Relaxed structures: R-3m NaLuS2(0001) on P42/mnm TiO2(110)

6 cells of NaLuS2(0001) on 4 of TiO2(110), with [1-100] along [1-10]; the film is strained by +2.0% and −3.1% in the plane and +0.5% along its normal. The learned potential PET-MAD placed the film on the substrate, for up to three pairs of terminations. DFT then relaxed up to 6 Å on each side of the interface, with the rest of the substrate held and the rest of the film rigid, and the same atoms of each slab alone.

The interface (18 Lu, 18 Na, 96 O, 36 S and 48 Ti atoms), relaxed in r2SCAN+rVV10:
216
Lattice="0 6.4877 0 -11.8296 0 0 0 0 53.76" pbc="T T F"
O -11.819 6.484 6.921
O -8.862 6.484 6.921
O -5.905 6.484 6.921
O -2.947 6.484 6.921
Ti -10.333 0.003 7.983
Ti -7.375 0.003 7.983
Ti -4.418 0.003 7.983
Ti -1.461 0.003 7.983
O -10.346 2.026 8.049
O -7.389 2.026 8.049
O -4.431 2.026 8.049
O -1.474 2.026 8.049
O -10.345 4.46 8.055
O -7.387 4.46 8.055
O -4.43 4.46 8.055
O -1.473 4.46 8.055
Ti -11.826 3.245 8.377
Ti -8.869 3.245 8.377
Ti -5.911 3.245 8.377
Ti -2.954 3.245 8.377
O -8.872 0.003 9.46
O -5.915 0.003 9.46
O -2.957 0.003 9.46
O 0 0.003 9.46
O -8.872 3.242 10.174
O -5.915 3.242 10.174
O -2.957 3.242 10.174
O 0 3.242 10.174
Ti -11.818 6.487 11.312
Ti -8.861 6.487 11.312
Ti -5.903 6.487 11.312
Ti -2.946 6.487 11.312
O -10.351 1.298 11.421
O -7.394 1.298 11.421
O -4.436 1.298 11.421
O -1.479 1.298 11.421
O -10.352 5.187 11.42
O -7.394 5.187 11.42
O -4.437 5.187 11.42
O -1.48 5.187 11.42
Ti -10.351 3.243 11.532
Ti -7.394 3.243 11.532
Ti -4.437 3.243 11.532
Ti -1.479 3.243 11.532
O -8.872 3.244 12.708
O -5.915 3.244 12.708
O -2.957 3.244 12.708
O 0 3.244 12.708
O -8.872 0 13.412
O -5.915 0 13.412
O -2.957 0 13.412
O 0 0 13.412
Ti -10.351 0 14.682
Ti -7.394 0 14.682
Ti -4.436 0 14.682
Ti -1.479 0 14.682
O -10.351 1.974 14.682
O -7.394 1.974 14.682
O -4.436 1.974 14.682
O -1.479 1.974 14.682
Ti -8.872 3.244 14.682
Ti -5.915 3.244 14.682
Ti -2.957 3.244 14.682
Ti 0 3.244 14.682
O -10.351 4.514 14.682
O -7.394 4.514 14.682
O -4.436 4.514 14.682
O -1.479 4.514 14.682
O -8.872 0 15.952
O -5.915 0 15.952
O -2.957 0 15.952
O 0 0 15.952
O -8.872 3.244 16.656
O -5.915 3.244 16.656
O -2.957 3.244 16.656
O 0 3.244 16.656
Ti -8.872 0 17.926
Ti -5.915 0 17.926
Ti -2.957 0 17.926
Ti 0 0 17.926
O -10.351 1.27 17.926
O -7.394 1.27 17.926
O -4.436 1.27 17.926
O -1.479 1.27 17.926
Ti -10.351 3.244 17.926
Ti -7.394 3.244 17.926
Ti -4.436 3.244 17.926
Ti -1.479 3.244 17.926
O -10.351 5.218 17.926
O -7.394 5.218 17.926
O -4.436 5.218 17.926
O -1.479 5.218 17.926
O -8.872 3.244 19.196
O -5.915 3.244 19.196
O -2.957 3.244 19.196
O 0 3.244 19.196
O -8.872 0 19.9
O -5.915 0 19.9
O -2.957 0 19.9
O 0 0 19.9
Ti -10.349 6.414 21.092
Ti -7.391 6.416 21.092
Ti -4.434 6.414 21.092
Ti -1.476 6.412 21.092
O -10.353 1.954 21.182
O -7.394 1.953 21.184
O -4.433 1.954 21.183
O -1.477 1.954 21.182
Ti -11.823 3.186 21.228
Ti -2.955 3.186 21.238
O -10.355 4.531 21.174
O -7.396 4.532 21.177
O -4.435 4.531 21.175
O -1.479 4.53 21.173
Ti -8.865 3.188 21.252
Ti -5.911 3.189 21.261
O -8.875 6.481 22.461
O -5.915 6.482 22.461
O -2.957 6.48 22.46
O -0.001 6.479 22.46
O -8.876 3.259 23.139
O -5.915 3.258 23.138
O -2.957 3.26 23.139
O 0 3.26 23.139
Ti -8.873 0.012 24.258
Ti -5.915 0.014 24.258
Ti -2.958 0.009 24.258
Ti -0.001 0.007 24.258
Ti -1.471 3.249 24.537
O -10.355 1.235 24.566
O -7.396 1.236 24.567
O -4.434 1.236 24.567
O -1.478 1.234 24.562
Ti -10.372 3.252 24.557
Ti -7.403 3.256 24.572
Ti -4.416 3.254 24.57
O -10.352 5.277 24.585
O -7.395 5.279 24.579
O -4.436 5.278 24.582
O -1.479 5.277 24.585
O -8.885 3.254 25.668
O -5.912 3.254 25.659
O -2.941 3.252 25.677
O -0.01 3.251 25.685
Na -1.705 3.365 27.708
Na -9.668 3.373 27.791
Na -5.673 3.379 27.856
S -9.631 1.178 29.373
S -5.685 1.172 29.379
S -1.74 1.186 29.364
S -11.605 4.442 29.363
S -7.664 4.438 29.365
S -3.699 4.439 29.36
Lu -11.603 2.223 30.825
Lu -7.659 2.22 30.827
Lu -3.708 2.222 30.822
Lu -9.631 5.498 30.83
Lu -5.683 5.495 30.831
Lu -1.741 5.501 30.823
S -11.602 0.047 32.34
S -7.657 0.043 32.341
S -3.712 0.046 32.339
S -9.63 3.3 32.331
S -5.684 3.298 32.329
S -1.742 3.303 32.33
Na -9.629 1.107 34.135
Na -5.686 1.107 34.135
Na -1.743 1.107 34.135
Na -11.601 4.351 34.135
Na -7.657 4.351 34.135
Na -3.714 4.351 34.135
S -11.601 2.205 35.934
S -7.658 2.205 35.934
S -3.714 2.205 35.934
S -9.629 5.449 35.934
S -5.686 5.449 35.934
S -1.743 5.449 35.934
Lu -11.601 0.026 37.423
Lu -7.657 0.026 37.423
Lu -3.714 0.026 37.423
Lu -9.629 3.269 37.423
Lu -5.686 3.269 37.423
Lu -1.743 3.269 37.423
S -9.629 1.09 38.911
S -5.686 1.09 38.911
S -1.743 1.09 38.911
S -11.601 4.334 38.911
S -7.658 4.334 38.911
S -3.714 4.334 38.911
Na -11.601 2.188 40.709
Na -7.657 2.188 40.709
Na -3.714 2.188 40.709
Na -9.629 5.432 40.709
Na -5.686 5.432 40.709
Na -1.743 5.432 40.709
S -11.602 0.019 42.487
S -7.659 0.019 42.487
S -3.716 0.019 42.487
S -9.63 3.245 42.497
S -5.687 3.245 42.497
S -1.744 3.245 42.497
Lu -9.633 1.045 43.986
Lu -5.689 1.045 43.986
Lu -1.746 1.045 43.986
Lu -11.605 4.327 43.983
Lu -7.661 4.327 43.983
Lu -3.718 4.327 43.983
S -11.603 2.114 45.501
S -7.66 2.114 45.501
S -3.716 2.114 45.501
S -9.63 5.378 45.471
S -5.687 5.378 45.471
S -1.744 5.378 45.471
Na -9.632 3.182 46.885
Na -5.688 3.182 46.885
Na -1.745 3.182 46.885

The strained slab of R-3m NaLuS2(0001) alone (18 Lu, 18 Na and 36 S atoms), relaxed in r2SCAN+rVV10:
72
Lattice="0 6.4877 0 -11.8296 0 0 0 0 32" pbc="T T F"
Na -9.633 3.386 6.531
Na -5.687 3.387 6.53
Na -1.744 3.387 6.531
S -11.603 4.459 7.925
S -7.66 4.459 7.924
S -3.717 4.459 7.925
S -9.632 1.186 7.955
S -5.689 1.186 7.954
S -1.745 1.186 7.955
Lu -11.604 2.235 9.425
Lu -7.66 2.235 9.424
Lu -3.717 2.235 9.424
Lu -9.631 5.522 9.428
Lu -5.688 5.523 9.428
Lu -1.745 5.522 9.428
S -11.603 0.058 10.915
S -7.66 0.058 10.914
S -3.717 0.058 10.914
S -9.632 3.323 10.904
S -5.689 3.323 10.903
S -1.746 3.323 10.904
Na -9.633 1.127 12.711
Na -5.69 1.127 12.711
Na -1.746 1.127 12.711
Na -11.604 4.371 12.711
Na -7.661 4.371 12.711
Na -3.718 4.371 12.711
S -11.605 2.225 14.51
S -7.661 2.225 14.51
S -3.718 2.225 14.51
S -9.633 5.469 14.51
S -5.69 5.469 14.51
S -1.747 5.469 14.51
Lu -11.604 0.046 15.998
Lu -7.661 0.046 15.998
Lu -3.718 0.046 15.998
Lu -9.633 3.289 15.998
Lu -5.69 3.289 15.998
Lu -1.746 3.289 15.998
S -9.633 1.11 17.487
S -5.69 1.11 17.487
S -1.747 1.11 17.487
S -11.605 4.354 17.487
S -7.661 4.354 17.487
S -3.718 4.354 17.487
Na -11.604 2.208 19.285
Na -7.661 2.208 19.285
Na -3.718 2.208 19.285
Na -9.633 5.452 19.285
Na -5.69 5.452 19.285
Na -1.746 5.452 19.285
S -11.606 0.039 21.062
S -7.663 0.039 21.062
S -3.719 0.039 21.062
S -9.634 3.265 21.073
S -5.691 3.265 21.073
S -1.748 3.265 21.073
Lu -9.636 1.065 22.562
Lu -5.693 1.065 22.562
Lu -1.75 1.065 22.562
Lu -11.608 4.347 22.559
Lu -7.665 4.347 22.559
Lu -3.722 4.347 22.559
S -9.634 5.398 24.047
S -5.691 5.398 24.047
S -1.747 5.398 24.047
S -11.607 2.134 24.077
S -7.663 2.134 24.077
S -3.72 2.134 24.077
Na -9.635 3.202 25.461
Na -5.692 3.202 25.461
Na -1.749 3.202 25.461
